Relaxed structures from a DFT study of the reaction SiH2Cl2(g) → SiH2Cl* + Cl* (dissociative adsorption; SiH2Cl goes to the Ge atom and Cl to the Si atom) at two bonded surface atoms (bare Si and bare Ge) on otherwise H-covered Si(110)

They can include metastable forms and reference structures, such as a clean host or a free molecule. Learned potentials proposed many of the starting structures, and made any amorphous part.

A slab (Cl2GeH24Si60), relaxed in r2SCAN+rVV10 with the first 24 atoms held:
87
Lattice="11.5311 0 0 0 10.8716 0 0 0 27.5" pbc="T T F"
H 0 0.499 6
H 3.844 0.499 6
H 7.687 0.499 6
H 1.922 3.578 6
H 5.766 3.578 6
H 9.609 3.578 6
H 0 5.934 6
H 3.844 5.934 6
H 7.687 5.934 6
H 1.922 9.014 6
H 5.766 9.014 6
H 9.609 9.014 6
Si 0 1.359 7.217
Si 3.844 1.359 7.217
Si 7.687 1.359 7.217
Si 1.922 2.718 7.217
Si 5.766 2.718 7.217
Si 9.609 2.718 7.217
Si 0 6.795 7.217
Si 3.844 6.795 7.217
Si 7.687 6.795 7.217
Si 1.922 8.154 7.217
Si 5.766 8.154 7.217
Si 9.609 8.154 7.217
Si 3.841 0.002 9.138
Si 1.924 4.073 9.131
Si 5.766 4.085 9.121
Si 9.613 4.08 9.129
Si 0.008 5.439 9.134
Si 3.84 5.437 9.129
Si 7.69 5.436 9.129
Si 1.922 9.514 9.131
Si 5.761 9.513 9.131
Si 9.607 9.511 9.13
Si 7.685 10.867 9.125
Si 11.53 10.869 9.129
Si 0.004 1.354 11.048
Si 7.687 1.355 11.042
Si 1.926 2.714 11.048
Si 5.757 2.707 11.026
Si 9.612 2.711 11.039
Si 3.835 6.802 11.044
Si 7.677 6.793 11.049
Si 9.608 8.144 11.045
Si 3.843 1.345 11.076
Si 0.008 6.8 11.056
Si 1.927 8.178 11.066
Si 5.757 8.156 11.053
Si 5.736 4.092 12.946
Si 7.698 10.841 12.942
Si 0.009 0.006 12.976
Si 1.908 4.05 12.978
Si 9.605 4.071 12.953
Si 0.001 5.428 12.967
Si 3.809 5.436 12.956
Si 7.685 5.42 12.963
Si 5.759 9.51 12.977
Si 9.632 9.503 12.959
Si 1.959 9.552 12.991
Si 3.891 0.07 13.061
Si 5.565 2.391 14.543
Si 7.648 1.363 14.843
Si 11.512 1.387 14.876
Si 1.94 2.681 14.881
Si 9.575 2.711 14.861
Si 0.007 6.799 14.874
Si 3.837 6.802 14.868
Si 7.697 6.795 14.865
Si 5.77 8.132 14.887
Si 9.617 8.14 14.871
Si 1.922 8.157 14.884
Ge 3.749 1.101 15.332
H 7.588 0.49 16.054
H 11.495 0.502 16.083
H 1.834 3.608 16.052
H 9.561 3.593 16.067
H 5.751 3.861 16.071
H 0.011 5.937 16.095
H 3.818 5.91 16.073
H 7.728 5.911 16.076
H 1.918 8.997 16.12
H 5.778 8.988 16.112
H 9.599 9.013 16.086
Si 5.757 4.161 17.551
H 5.839 5.604 17.816
Cl 7.375 3.212 18.332
Cl 4.043 3.41 18.33

A slab (Cl2GeH24Si60), relaxed in r2SCAN+rVV10 with the first 24 atoms held:
87
Lattice="11.5311 0 0 0 10.8716 0 0 0 27.5" pbc="T T F"
H 0 0.499 6
H 3.844 0.499 6
H 7.687 0.499 6
H 1.922 3.578 6
H 5.766 3.578 6
H 9.609 3.578 6
H 0 5.934 6
H 3.844 5.934 6
H 7.687 5.934 6
H 1.922 9.014 6
H 5.766 9.014 6
H 9.609 9.014 6
Si 0 1.359 7.217
Si 3.844 1.359 7.217
Si 7.687 1.359 7.217
Si 1.922 2.718 7.217
Si 5.766 2.718 7.217
Si 9.609 2.718 7.217
Si 0 6.795 7.217
Si 3.844 6.795 7.217
Si 7.687 6.795 7.217
Si 1.922 8.154 7.217
Si 5.766 8.154 7.217
Si 9.609 8.154 7.217
Si 3.842 0.004 9.139
Si 1.923 4.072 9.13
Si 5.765 4.084 9.127
Si 9.614 4.08 9.129
Si 0.008 5.437 9.132
Si 3.839 5.436 9.129
Si 7.69 5.435 9.129
Si 1.922 9.515 9.131
Si 5.76 9.514 9.13
Si 9.609 9.512 9.129
Si 0 10.87 9.13
Si 7.685 10.867 9.122
Si 0.005 1.355 11.049
Si 7.689 1.358 11.036
Si 1.925 2.716 11.05
Si 5.757 2.707 11.039
Si 9.614 2.714 11.042
Si 3.835 6.799 11.044
Si 7.68 6.795 11.046
Si 9.612 8.143 11.041
Si 5.757 8.153 11.047
Si 3.84 1.346 11.077
Si 0.009 6.798 11.054
Si 1.927 8.174 11.064
Si 7.699 10.828 12.92
Si 0.009 0.004 12.976
Si 1.912 4.054 12.98
Si 5.745 4.108 12.957
Si 9.607 4.075 12.957
Si 0.004 5.43 12.968
Si 3.811 5.442 12.963
Si 7.692 5.434 12.967
Si 1.953 9.542 12.991
Si 5.753 9.512 12.965
Si 9.635 9.497 12.958
Si 3.879 0.06 13.052
Si 5.59 2.4 14.549
Si 7.667 1.342 14.814
Si 11.521 1.385 14.876
Si 1.949 2.68 14.878
Si 9.58 2.706 14.861
Si 0.007 6.799 14.877
Si 3.845 6.807 14.875
Si 7.689 6.805 14.87
Si 5.77 8.146 14.876
Si 9.616 8.14 14.875
Si 1.924 8.153 14.889
Ge 3.756 1.097 15.304
H 7.604 0.476 16.031
H 11.501 0.503 16.085
H 1.846 3.599 16.056
H 9.535 3.569 16.08
H 0.006 5.93 16.094
H 3.857 5.916 16.077
H 7.688 5.923 16.078
H 1.914 9.002 16.118
H 5.778 9.009 16.096
H 9.607 9.02 16.084
H 5.905 3.629 16.152
Si 5.848 3.227 17.618
H 6.025 1.778 17.763
Cl 4.04 3.807 18.326
Cl 7.353 4.219 18.556

A slab (Cl2GeH24Si60), relaxed in r2SCAN+rVV10 with the first 24 atoms held:
87
Lattice="11.5311 0 0 0 10.8716 0 0 0 27.5" pbc="T T F"
H 0 0.499 6
H 3.844 0.499 6
H 7.687 0.499 6
H 1.922 3.578 6
H 5.766 3.578 6
H 9.609 3.578 6
H 0 5.934 6
H 3.844 5.934 6
H 7.687 5.934 6
H 1.922 9.014 6
H 5.766 9.014 6
H 9.609 9.014 6
Si 0 1.359 7.217
Si 3.844 1.359 7.217
Si 7.687 1.359 7.217
Si 1.922 2.718 7.217
Si 5.766 2.718 7.217
Si 9.609 2.718 7.217
Si 0 6.795 7.217
Si 3.844 6.795 7.217
Si 7.687 6.795 7.217
Si 1.922 8.154 7.217
Si 5.766 8.154 7.217
Si 9.609 8.154 7.217
Si 3.842 0.003 9.136
Si 1.925 4.073 9.13
Si 5.766 4.085 9.127
Si 9.613 4.08 9.129
Si 0.008 5.436 9.132
Si 3.84 5.436 9.13
Si 7.69 5.435 9.13
Si 1.922 9.515 9.131
Si 5.761 9.512 9.13
Si 9.608 9.511 9.129
Si -0.001 10.87 9.13
Si 7.684 10.868 9.123
Si 0.005 1.36 11.047
Si 7.688 1.358 11.037
Si 5.759 2.711 11.04
Si 9.611 2.715 11.043
Si 3.835 6.797 11.047
Si 5.758 8.148 11.047
Si 9.611 8.139 11.039
Si 3.842 1.35 11.069
Si 1.926 2.719 11.05
Si 0.008 6.795 11.053
Si 7.679 6.789 11.052
Si 1.926 8.173 11.062
Si 9.641 9.502 12.947
Si 7.703 10.826 12.919
Si 0.01 0.012 12.972
Si 3.889 0.053 13.033
Si 1.909 4.057 12.981
Si 5.738 4.098 12.975
Si 9.603 4.073 12.962
Si -0.001 5.43 12.97
Si 3.81 5.443 12.97
Si 7.687 5.429 12.977
Si 1.952 9.548 12.985
Si 5.762 9.504 12.965
Si 5.57 2.356 14.527
Si 7.651 1.333 14.818
Si 11.508 1.388 14.878
Si 1.943 2.674 14.873
Si 9.562 2.702 14.864
Si 0.007 6.808 14.872
Si 3.839 6.814 14.88
Si 7.699 6.816 14.872
Si 5.77 8.146 14.885
Si 1.923 8.163 14.883
Si 9.621 8.154 14.865
Ge 3.741 1.079 15.287
H 7.591 0.467 16.033
H 11.498 0.502 16.083
H 1.87 3.584 16.063
H 9.521 3.564 16.085
H 0.008 5.945 16.093
H 3.826 5.93 16.087
H 7.736 5.954 16.091
H 1.907 9.012 16.112
H 5.778 9.018 16.099
H 9.613 9.034 16.074
Cl 6.065 3.886 17.128
H 3.611 2.604 17.941
Si 4.969 2.771 18.479
Cl 5.849 0.959 18.748
H 5.011 3.52 19.746
